Relaxed point defects in BaNiO3 (R-3m)

Each is one defect in a periodic cell, named by the atoms that it adds and removes. Nearby atoms may have rearranged, and its site needn't be the most stable one. Unless it was free, the lattice is the bulk crystal's, which may come from another functional.

One O vacancy (Ba20Ni20O59, net moment 2 μB), relaxed in r2SCAN:
99
Lattice="11.2821 0 0 -5.6411 9.7706 0 5.6411 -3.2569 11.706" pbc="T T T"
Ni -0.001 0 0
Ni 5.642 0 0
Ni 8.462 4.864 0.003
Ba 2.821 8.131 1.128
O 1.237 0.716 1.193
O 4.404 0.716 1.193
O 6.888 0.721 1.189
O 10.035 0.721 1.189
Ba 0.012 3.27 1.158
Ba 5.629 3.27 1.158
O 8.462 3.437 1.214
O 2.821 3.469 1.191
O -1.574 5.582 1.174
O 1.577 5.619 1.2
O 4.064 5.619 1.2
O 7.215 5.582 1.174
Ba -2.821 8.127 1.188
O 0.005 8.337 1.193
O 5.636 8.337 1.193
Ni 5.643 0.001 2.396
Ni 11.28 0.001 2.396
Ni 2.821 4.893 2.397
Ni 8.462 4.913 2.411
Ba 8.462 1.63 3.404
O 8.462 6.467 3.43
Ba 2.821 1.615 3.539
Ba -0.001 6.523 3.536
Ba 5.642 6.523 3.536
O 4.43 -0.699 3.604
O 6.876 -0.699 3.6
O 10.048 -0.699 3.6
O 12.494 -0.699 3.604
O 5.642 1.417 3.592
O 11.281 1.417 3.592
O 1.596 4.184 3.601
O 4.045 4.184 3.601
O 2.821 6.298 3.607
O 7.249 4.234 3.661
O 9.674 4.234 3.661
Ni 5.664 0.011 4.819
Ni 11.259 0.011 4.819
Ni 2.821 4.885 4.818
Ni 8.462 5.096 4.821
O 7.061 0.962 5.744
O 9.862 0.962 5.744
Ba 2.821 8.1 5.849
Ba 2.821 -1.586 5.857
O 5.641 -1.628 5.853
O 11.282 -1.628 5.853
O 1.43 0.785 5.85
O 4.211 0.785 5.85
Ba 0.079 3.257 5.853
O 2.821 3.257 5.853
Ba 5.562 3.257 5.853
O 1.43 5.729 5.856
O 4.211 5.729 5.856
O 7.061 5.551 5.962
O 9.862 5.551 5.962
Ni 8.462 1.418 6.885
Ni 2.821 1.629 6.888
Ni -0.023 6.503 6.887
Ni 5.664 6.503 6.887
O 7.249 2.279 8.045
O 9.674 2.279 8.045
O 2.821 0.215 8.099
O 1.596 2.33 8.105
O 4.045 2.33 8.105
O -0.001 5.097 8.114
O 5.642 5.097 8.114
O -1.235 7.212 8.106
O 1.212 7.213 8.102
O 4.43 7.213 8.102
O 6.876 7.212 8.106
Ba 5.642 -0.01 8.17
Ba 11.281 -0.01 8.17
Ba 2.821 4.898 8.167
O 8.462 0.047 8.276
Ba 8.462 4.884 8.302
Ni 2.821 1.621 9.309
Ni 8.462 1.601 9.295
Ni -0.002 6.513 9.31
Ni 5.643 6.513 9.31
O 5.636 -1.823 10.513
O 11.287 -1.823 10.513
Ba 8.462 -1.613 10.518
O 4.064 0.895 10.506
O 7.215 0.932 10.532
O 9.709 0.932 10.532
O 12.859 0.895 10.506
O 2.821 3.045 10.515
O 8.462 3.077 10.492
Ba 5.629 3.244 10.549
Ba 11.295 3.244 10.549
O 1.237 5.798 10.513
O 4.404 5.798 10.513
O 6.888 5.793 10.517
O 10.035 5.793 10.517
Ba 14.103 -1.617 10.578
Ni 8.462 1.65 11.703
